Relaxed structures: P63/mmc ZrNi3(10-10) on P4/nmm BaZrN2(001)

4 cells of ZrNi3(10-10) on 5 of BaZrN2(001), with [0001] along [100]; the film is strained by −0.9% and −2.4% in the plane and +1.8% along its normal. The learned potential PET-MAD placed the film on the substrate, for up to three pairs of terminations. DFT then relaxed up to 6 Å on each side of the interface, with the rest of the substrate held and the rest of the film rigid, and the same atoms of each slab alone.

The interface (30 Ba, 60 N, 72 Ni and 54 Zr atoms), relaxed in r2SCAN+rVV10:
216
Lattice="4.1627 0 0 0 20.8133 0 0 0 50.4" pbc="T T F"
Ba 0.007 2.078 6.675
Ba 0.007 6.241 6.675
Ba 0.007 10.404 6.675
Ba 0.007 14.566 6.675
Ba 0.007 18.729 6.675
N 2.077 4.157 7.024
N 2.077 8.32 7.024
N 2.077 12.483 7.024
N 2.077 16.645 7.024
N 2.077 20.808 7.024
Zr 2.082 -0.002 9
Zr 2.082 4.161 9
Zr 2.082 8.323 9
Zr 2.082 12.486 9
Zr 2.082 16.649 9
N 2.081 2.079 9.736
N 0.002 4.159 9.733
N 2.081 6.242 9.736
N 0.002 8.322 9.733
N 2.081 10.404 9.736
N 0.002 12.485 9.733
N 2.081 14.567 9.736
N 0.002 16.647 9.733
N 2.081 18.73 9.736
N 0.002 20.81 9.733
Zr 0 2.081 10.457
Zr 0 6.244 10.457
Zr 0 10.406 10.457
Zr 0 14.569 10.457
Zr 0 18.732 10.457
N 0 2.081 12.446
N 0 6.244 12.446
N 0 10.407 12.446
N 0 14.569 12.446
N 0 18.732 12.446
Ba 2.081 0 12.629
Ba 2.081 4.163 12.629
Ba 2.081 8.325 12.629
Ba 2.081 12.488 12.629
Ba 2.081 16.651 12.629
Ba 0 2.081 15.174
Ba 0 6.244 15.174
Ba 0 10.407 15.174
Ba 0 14.569 15.174
Ba 0 18.732 15.174
N 2.081 0 15.357
N 2.081 4.163 15.357
N 2.081 8.325 15.357
N 2.081 12.488 15.357
N 2.081 16.651 15.357
Zr 2.081 0 17.348
Zr 2.081 4.163 17.348
Zr 2.081 8.325 17.348
Zr 2.081 12.488 17.348
Zr 2.081 16.651 17.348
N 0 0 18.082
N 2.081 2.081 18.082
N 0 4.163 18.082
N 2.081 6.244 18.082
N 0 8.325 18.082
N 2.081 10.407 18.082
N 0 12.488 18.082
N 2.081 14.569 18.082
N 0 16.651 18.082
N 2.081 18.732 18.082
Zr 0 2.081 18.816
Zr 0 6.244 18.816
Zr 0 10.407 18.816
Zr 0 14.569 18.816
Zr 0 18.732 18.816
N 0 2.081 20.808
N 0 6.244 20.808
N 0 10.407 20.808
N 0 14.569 20.808
N 0 18.732 20.808
Ba 2.081 0 20.991
Ba 2.081 4.163 20.991
Ba 2.081 8.325 20.991
Ba 2.081 12.488 20.991
Ba 2.081 16.651 20.991
Ba 0 2.081 23.535
Ba 0 6.244 23.535
Ba 0 10.407 23.535
Ba 0 14.569 23.535
Ba 0 18.732 23.535
N 2.081 0 23.718
N 2.081 4.163 23.718
N 2.081 8.325 23.718
N 2.081 12.488 23.718
N 2.081 16.651 23.718
Zr 2.082 -0.002 25.675
Zr 2.082 4.136 25.719
Zr 2.081 8.326 25.733
Zr 2.082 12.516 25.719
Zr 2.082 16.654 25.675
N 2.082 6.215 26.439
N 2.082 10.437 26.439
N 0 16.669 26.356
N 2.082 18.733 26.418
N 0 20.797 26.357
N 2.082 2.039 26.48
N 0 4.106 26.467
N 0 8.326 26.53
N 0 12.547 26.467
N 2.082 14.613 26.48
Zr 0.001 18.733 27.099
Zr 0 1.986 27.194
Zr 0 6.177 27.213
Zr 0.001 10.476 27.213
Zr 0.001 14.667 27.194
Ba 2.082 16.94 29.107
N 0.001 18.734 29.093
Ba 2.082 20.527 29.107
N 0.001 1.672 29.196
N 0 6.035 29.211
N 0 10.618 29.211
N 0.001 14.982 29.195
Ba 2.082 3.757 29.407
Ba 2.082 8.327 29.385
Ba 2.082 12.897 29.407
Ni 0.001 18.734 31.095
Zr 0.001 0.866 31.317
Zr 0.001 5.898 31.331
Zr 0.001 10.757 31.331
Zr 0.001 15.787 31.316
Ni 0.001 3.307 31.825
Ni 0.001 13.347 31.826
Ni 0.001 8.327 31.883
Ni 2.082 17.489 32.111
Ni 2.082 19.978 32.111
Ni 2.082 2.027 32.3
Ni 2.082 14.628 32.3
Ni 2.082 4.456 32.35
Ni 2.082 7.138 32.37
Ni 2.082 9.517 32.37
Ni 2.082 12.198 32.351
Ni 0.001 17.547 33.444
Ni 0.001 19.921 33.445
Ni 0.001 1.886 33.754
Ni 0.001 4.414 33.823
Ni 0.001 7.072 33.848
Ni 0.001 9.583 33.848
Ni 0.001 12.241 33.824
Ni 0.001 14.769 33.754
Ni 2.082 18.734 34.259
Zr 2.082 0.48 34.468
Ni 2.082 3.119 34.464
Ni 2.082 8.327 34.506
Ni 2.082 13.536 34.464
Zr 2.082 16.175 34.468
Zr 2.082 5.733 34.596
Zr 2.082 10.922 34.596
Zr 0.001 18.734 35.961
Zr 0.001 3.118 36.091
Zr 0.001 8.328 36.117
Zr 0.001 13.537 36.091
Ni 0.001 0.514 36.19
Ni 0.001 5.72 36.227
Ni 0.001 10.936 36.227
Ni 0.001 16.141 36.19
Ni 2.082 1.734 36.915
Ni 2.082 4.514 36.915
Ni 2.082 6.938 36.915
Ni 2.082 9.717 36.915
Ni 2.082 12.141 36.915
Ni 2.082 14.921 36.915
Ni 2.082 17.344 36.915
Ni 2.082 20.124 36.915
Ni 0.001 1.734 38.331
Ni 0.001 4.514 38.329
Ni 0.001 6.938 38.331
Ni 0.001 9.718 38.329
Ni 0.001 12.141 38.331
Ni 0.001 14.921 38.329
Ni 0.001 17.345 38.331
Ni 0.001 20.125 38.329
Ni 2.082 0.523 39.044
Ni 2.082 5.727 39.044
Ni 2.082 10.93 39.044
Ni 2.082 16.133 39.044
Zr 2.082 3.124 39.154
Zr 2.082 8.328 39.154
Zr 2.082 13.531 39.154
Zr 2.082 18.735 39.154
Zr 0.002 0.524 40.726
Zr 0.002 5.727 40.726
Zr 0.002 10.93 40.726
Zr 0.002 16.134 40.726
Ni 0.002 3.125 40.791
Ni 0.002 8.328 40.791
Ni 0.002 13.531 40.791
Ni 0.002 18.735 40.791
Ni 2.084 1.89 41.51
Ni 2.084 4.362 41.509
Ni 2.084 7.093 41.51
Ni 2.084 9.565 41.509
Ni 2.084 12.296 41.51
Ni 2.084 14.768 41.509
Ni 2.084 17.5 41.51
Ni 2.084 19.972 41.509
Ni 0.002 1.929 42.964
Ni 0.002 4.321 42.965
Ni 0.002 7.133 42.964
Ni 0.002 9.525 42.965
Ni 0.002 12.336 42.964
Ni 0.002 14.728 42.965
Ni 0.002 17.539 42.964
Ni 0.002 19.931 42.965
Ni 2.082 3.124 43.553
Ni 2.082 8.328 43.553
Ni 2.082 13.531 43.553
Ni 2.082 18.734 43.553
Zr 2.085 0.524 43.732
Zr 2.085 5.727 43.732
Zr 2.085 10.931 43.732
Zr 2.085 16.134 43.732

The strained slab of P63/mmc ZrNi3(10-10) alone (72 Ni and 24 Zr atoms), relaxed in r2SCAN+rVV10:
96
Lattice="4.1627 0 0 0 20.8133 0 0 0 25.6" pbc="T T F"
Zr 0.001 0.523 6.692
Zr 0 5.726 6.692
Zr 0.002 10.929 6.692
Zr 0.001 16.132 6.692
Ni 0 3.124 6.901
Ni 0 8.328 6.901
Ni 0.001 13.531 6.901
Ni 0.001 18.734 6.901
Ni 2.082 1.927 7.46
Ni 2.082 4.321 7.46
Ni 2.082 7.131 7.46
Ni 2.082 9.524 7.46
Ni 2.082 12.334 7.46
Ni 2.082 14.727 7.46
Ni 2.082 17.538 7.46
Ni 2.082 19.931 7.46
Ni 0 1.885 8.93
Ni 0 4.363 8.93
Ni 0 7.089 8.93
Ni 0 9.566 8.93
Ni 0 12.292 8.93
Ni 0 14.769 8.93
Ni 0 17.495 8.93
Ni 0 19.973 8.93
Ni 2.082 3.124 9.636
Ni 2.082 8.327 9.636
Ni 2.082 13.531 9.636
Ni 2.082 18.734 9.636
Zr 2.082 0.522 9.699
Zr 2.082 5.726 9.699
Zr 2.082 10.929 9.699
Zr 2.082 16.132 9.699
Zr 0 3.123 11.265
Zr 0 8.326 11.265
Zr 0 13.53 11.265
Zr 0 18.733 11.265
Ni 0 0.522 11.379
Ni 0 5.725 11.379
Ni 0 10.928 11.379
Ni 0 16.132 11.379
Ni 2.081 1.733 12.093
Ni 2.082 4.513 12.094
Ni 2.081 6.937 12.093
Ni 2.082 9.716 12.094
Ni 2.081 12.14 12.093
Ni 2.082 14.92 12.094
Ni 2.081 17.343 12.093
Ni 2.082 20.123 12.094
Ni 0 1.733 13.509
Ni 0 4.513 13.507
Ni 0 6.937 13.509
Ni 0 9.717 13.507
Ni 0 12.14 13.509
Ni 0 14.92 13.507
Ni 0 17.343 13.509
Ni 0 20.123 13.507
Ni 2.082 0.522 14.222
Ni 2.082 5.726 14.222
Ni 2.082 10.929 14.222
Ni 2.082 16.132 14.222
Zr 2.082 3.123 14.332
Zr 2.082 8.327 14.332
Zr 2.082 13.53 14.332
Zr 2.082 18.733 14.332
Zr 0.001 0.522 15.904
Zr 0.001 5.726 15.904
Zr 0.001 10.929 15.904
Zr 0.001 16.133 15.904
Ni 0.001 3.124 15.969
Ni 0.001 8.327 15.969
Ni 0.001 13.53 15.969
Ni 0.001 18.734 15.969
Ni 2.084 1.889 16.688
Ni 2.083 4.361 16.688
Ni 2.084 7.092 16.688
Ni 2.083 9.564 16.688
Ni 2.084 12.295 16.688
Ni 2.083 14.767 16.688
Ni 2.084 17.498 16.688
Ni 2.083 19.971 16.688
Ni 0.001 1.928 18.143
Ni 0.002 4.32 18.143
Ni 0.001 7.132 18.143
Ni 0.002 9.524 18.143
Ni 0.001 12.335 18.143
Ni 0.002 14.727 18.143
Ni 0.001 17.538 18.143
Ni 0.002 19.93 18.143
Ni 2.081 3.123 18.732
Ni 2.081 8.326 18.732
Ni 2.081 13.53 18.732
Ni 2.081 18.733 18.732
Zr 2.084 0.523 18.91
Zr 2.084 5.726 18.91
Zr 2.084 10.929 18.91
Zr 2.084 16.133 18.91

The interface (30 Ba, 60 N, 72 Ni and 54 Zr atoms), relaxed in r2SCAN+rVV10:
216
Lattice="4.1627 0 0 0 20.8133 0 0 0 50.4" pbc="T T F"
Ba 0.007 2.078 6.602
Ba 0.007 6.241 6.602
Ba 0.007 10.404 6.602
Ba 0.007 14.566 6.602
Ba 0.007 18.729 6.602
N 2.077 4.157 6.951
N 2.077 8.32 6.951
N 2.077 12.483 6.951
N 2.077 16.645 6.951
N 2.077 20.808 6.951
Zr 2.082 -0.002 8.927
Zr 2.082 4.161 8.927
Zr 2.082 8.323 8.927
Zr 2.082 12.486 8.927
Zr 2.082 16.649 8.927
N 2.081 2.079 9.663
N 0.002 4.159 9.66
N 2.081 6.242 9.663
N 0.002 8.322 9.66
N 2.081 10.404 9.663
N 0.002 12.485 9.66
N 2.081 14.567 9.663
N 0.002 16.647 9.66
N 2.081 18.73 9.663
N 0.002 20.81 9.66
Zr 0 2.081 10.384
Zr 0 6.244 10.384
Zr 0 10.406 10.384
Zr 0 14.569 10.384
Zr 0 18.732 10.384
N 0 2.081 12.373
N 0 6.244 12.373
N 0 10.407 12.373
N 0 14.569 12.373
N 0 18.732 12.373
Ba 2.081 0 12.556
Ba 2.081 4.163 12.556
Ba 2.081 8.325 12.556
Ba 2.081 12.488 12.556
Ba 2.081 16.651 12.556
Ba 0 2.081 15.101
Ba 0 6.244 15.101
Ba 0 10.407 15.101
Ba 0 14.569 15.101
Ba 0 18.732 15.101
N 2.081 0 15.284
N 2.081 4.163 15.284
N 2.081 8.325 15.284
N 2.081 12.488 15.284
N 2.081 16.651 15.284
Zr 2.081 0 17.275
Zr 2.081 4.163 17.275
Zr 2.081 8.325 17.275
Zr 2.081 12.488 17.275
Zr 2.081 16.651 17.275
N 0 0 18.009
N 2.081 2.081 18.009
N 0 4.163 18.009
N 2.081 6.244 18.009
N 0 8.325 18.009
N 2.081 10.407 18.009
N 0 12.488 18.009
N 2.081 14.569 18.009
N 0 16.651 18.009
N 2.081 18.732 18.009
Zr 0 2.081 18.743
Zr 0 6.244 18.743
Zr 0 10.407 18.743
Zr 0 14.569 18.743
Zr 0 18.732 18.743
N 0 2.081 20.735
N 0 6.244 20.735
N 0 10.407 20.735
N 0 14.569 20.735
N 0 18.732 20.735
Ba 2.081 0 20.918
Ba 2.081 4.163 20.918
Ba 2.081 8.325 20.918
Ba 2.081 12.488 20.918
Ba 2.081 16.651 20.918
Ba 0 2.081 23.463
Ba 0 6.244 23.463
Ba 0 10.407 23.463
Ba 0 14.569 23.463
Ba 0 18.732 23.463
N 2.081 0 23.645
N 2.081 4.163 23.645
N 2.081 8.325 23.645
N 2.081 12.488 23.645
N 2.081 16.651 23.645
Zr 2.082 0.002 25.614
Zr 2.082 4.16 25.63
Zr 2.082 8.321 25.632
Zr 2.082 12.488 25.644
Zr 2.082 16.652 25.632
N 0.001 0.002 26.33
N 2.082 2.076 26.364
N 0.001 4.154 26.356
N 2.082 6.237 26.37
N 0.001 8.315 26.371
N 2.082 10.4 26.382
N 0.001 12.488 26.401
N 2.082 14.575 26.373
N 0.001 16.663 26.366
N 2.082 18.741 26.369
Zr 0.001 2.072 27.096
Zr 0.001 6.219 27.117
Zr 0.001 10.391 27.139
Zr 0.001 14.591 27.136
Zr 0.001 18.754 27.099
Ba 2.083 0.035 29.055
N 0.002 1.978 29.082
N 0.002 6.228 29.11
Ba 2.083 8.241 29.137
N 0.002 10.284 29.135
N 0.002 14.648 29.125
N 0.002 18.881 29.087
Ba 2.083 4.085 29.225
Ba 2.083 12.5 29.234
Ba 2.083 16.756 29.206
Ni 0.003 19.351 30.943
Ni 0.003 1.762 30.999
Ni 0.003 6.505 30.994
Ni 0.003 9.787 30.97
Ni 0.003 14.548 31.023
Ni 0.003 4.115 31.626
Ni 0.003 12.107 31.606
Ni 0.003 17.078 31.614
Ni 2.085 2.835 32.143
Ni 2.086 8.096 32.093
Ni 2.085 18.435 32.098
Ni 2.085 13.253 32.2
Zr 2.085 0.259 32.303
Zr 2.085 5.54 32.395
Zr 2.085 10.633 32.385
Zr 2.085 15.737 32.399
Zr 0.004 8.074 33.623
Zr 0.004 18.487 33.72
Zr 0.004 2.844 33.764
Zr 0.004 13.288 33.804
Ni 0.004 0.257 33.969
Ni 0.004 5.471 34.006
Ni 0.004 10.668 34.012
Ni 0.004 15.886 34.025
Ni 2.085 1.46 34.643
Ni 2.085 19.864 34.636
Ni 2.085 4.255 34.681
Ni 2.085 6.718 34.665
Ni 2.085 9.422 34.656
Ni 2.085 11.874 34.687
Ni 2.085 14.664 34.707
Ni 2.085 17.106 34.67
Ni 0.004 1.477 36.076
Ni 0.004 4.249 36.088
Ni 0.004 6.703 36.066
Ni 0.004 9.431 36.068
Ni 0.004 11.882 36.101
Ni 0.004 14.661 36.106
Ni 0.004 17.111 36.088
Ni 0.004 19.852 36.066
Ni 2.085 0.264 36.798
Ni 2.085 5.467 36.798
Ni 2.085 10.67 36.798
Ni 2.085 15.873 36.798
Zr 2.086 2.865 36.927
Zr 2.086 8.069 36.927
Zr 2.086 13.272 36.927
Zr 2.086 18.475 36.927
Zr 0.004 0.263 38.448
Zr 0.004 5.467 38.448
Zr 0.004 10.67 38.448
Zr 0.004 15.873 38.448
Ni 0.004 2.865 38.577
Ni 0.004 8.068 38.577
Ni 0.004 13.272 38.577
Ni 0.004 18.475 38.577
Ni 2.086 1.649 39.29
Ni 2.085 4.083 39.289
Ni 2.086 6.852 39.29
Ni 2.085 9.286 39.289
Ni 2.086 12.055 39.29
Ni 2.085 14.49 39.289
Ni 2.086 17.259 39.29
Ni 2.085 19.693 39.289
Ni 0.004 1.656 40.698
Ni 0.004 4.075 40.699
Ni 0.004 6.859 40.698
Ni 0.004 9.278 40.699
Ni 0.004 12.062 40.698
Ni 0.004 14.481 40.699
Ni 0.004 17.266 40.698
Ni 0.004 19.684 40.699
Ni 2.085 2.865 41.402
Ni 2.085 8.069 41.402
Ni 2.085 13.272 41.402
Ni 2.085 18.475 41.402
Zr 2.087 0.264 41.588
Zr 2.087 5.467 41.588
Zr 2.087 10.67 41.588
Zr 2.087 15.873 41.588
Zr 0.006 2.865 43.052
Zr 0.006 8.068 43.052
Zr 0.006 13.271 43.052
Zr 0.006 18.475 43.052
Ni 0.004 0.263 43.218
Ni 0.004 5.466 43.218
Ni 0.004 10.669 43.218
Ni 0.004 15.873 43.218
Ni 2.086 1.481 43.829
Ni 2.085 4.245 43.827
Ni 2.086 6.685 43.829
Ni 2.085 9.449 43.827
Ni 2.086 11.888 43.829
Ni 2.085 14.652 43.827
Ni 2.086 17.091 43.829
Ni 2.085 19.855 43.827

The strained slab of P63/mmc ZrNi3(10-10) alone (72 Ni and 24 Zr atoms), relaxed in r2SCAN+rVV10:
96
Lattice="4.1627 0 0 0 20.8133 0 0 0 25.6" pbc="T T F"
Ni 0.005 1.636 6.619
Ni 0.005 4.097 6.618
Ni 0.005 6.839 6.619
Ni 0.005 9.3 6.619
Ni 0.005 12.043 6.619
Ni 0.005 14.504 6.619
Ni 0.005 17.246 6.619
Ni 0.005 19.707 6.619
Ni 2.087 2.866 7.131
Ni 2.087 8.07 7.131
Ni 2.087 13.273 7.131
Ni 2.087 18.477 7.131
Zr 2.087 0.265 7.468
Zr 2.087 5.468 7.468
Zr 2.087 10.671 7.468
Zr 2.087 15.875 7.468
Zr 0.006 2.867 8.855
Zr 0.006 8.07 8.855
Zr 0.006 13.274 8.855
Zr 0.006 18.477 8.855
Ni 0.005 0.265 9.084
Ni 0.005 5.468 9.084
Ni 0.005 10.672 9.084
Ni 0.005 15.875 9.084
Ni 2.087 1.479 9.8
Ni 2.087 4.255 9.8
Ni 2.087 6.682 9.8
Ni 2.087 9.458 9.8
Ni 2.087 11.886 9.8
Ni 2.087 14.662 9.8
Ni 2.087 17.089 9.8
Ni 2.087 19.865 9.8
Ni 0.005 1.484 11.195
Ni 0.005 4.25 11.194
Ni 0.005 6.687 11.194
Ni 0.005 9.454 11.194
Ni 0.005 11.89 11.194
Ni 0.005 14.657 11.194
Ni 0.005 17.094 11.194
Ni 0.005 19.86 11.194
Ni 2.087 0.265 11.913
Ni 2.087 5.469 11.913
Ni 2.087 10.672 11.913
Ni 2.087 15.875 11.913
Zr 2.087 2.867 12.042
Zr 2.087 8.07 12.042
Zr 2.087 13.274 12.042
Zr 2.087 18.477 12.042
Zr 0.005 0.265 13.563
Zr 0.005 5.468 13.563
Zr 0.005 10.672 13.563
Zr 0.005 15.875 13.563
Ni 0.005 2.867 13.693
Ni 0.005 8.07 13.693
Ni 0.005 13.273 13.693
Ni 0.005 18.477 13.693
Ni 2.087 1.651 14.405
Ni 2.086 4.085 14.404
Ni 2.087 6.854 14.405
Ni 2.086 9.288 14.404
Ni 2.087 12.057 14.405
Ni 2.086 14.491 14.404
Ni 2.087 17.26 14.405
Ni 2.086 19.695 14.404
Ni 0.006 1.657 15.813
Ni 0.006 4.076 15.814
Ni 0.006 6.861 15.813
Ni 0.006 9.28 15.814
Ni 0.006 12.064 15.813
Ni 0.006 14.483 15.814
Ni 0.006 17.267 15.813
Ni 0.006 19.686 15.814
Ni 2.087 2.867 16.517
Ni 2.087 8.07 16.517
Ni 2.087 13.274 16.517
Ni 2.087 18.477 16.517
Zr 2.088 0.265 16.703
Zr 2.088 5.469 16.703
Zr 2.088 10.672 16.703
Zr 2.088 15.875 16.703
Zr 0.007 2.866 18.167
Zr 0.007 8.07 18.167
Zr 0.007 13.273 18.167
Zr 0.007 18.476 18.167
Ni 0.005 0.264 18.333
Ni 0.005 5.468 18.333
Ni 0.005 10.671 18.333
Ni 0.005 15.874 18.333
Ni 2.088 1.483 18.944
Ni 2.086 4.247 18.942
Ni 2.088 6.686 18.944
Ni 2.086 9.45 18.942
Ni 2.088 11.89 18.944
Ni 2.086 14.654 18.942
Ni 2.088 17.093 18.944
Ni 2.086 19.857 18.942
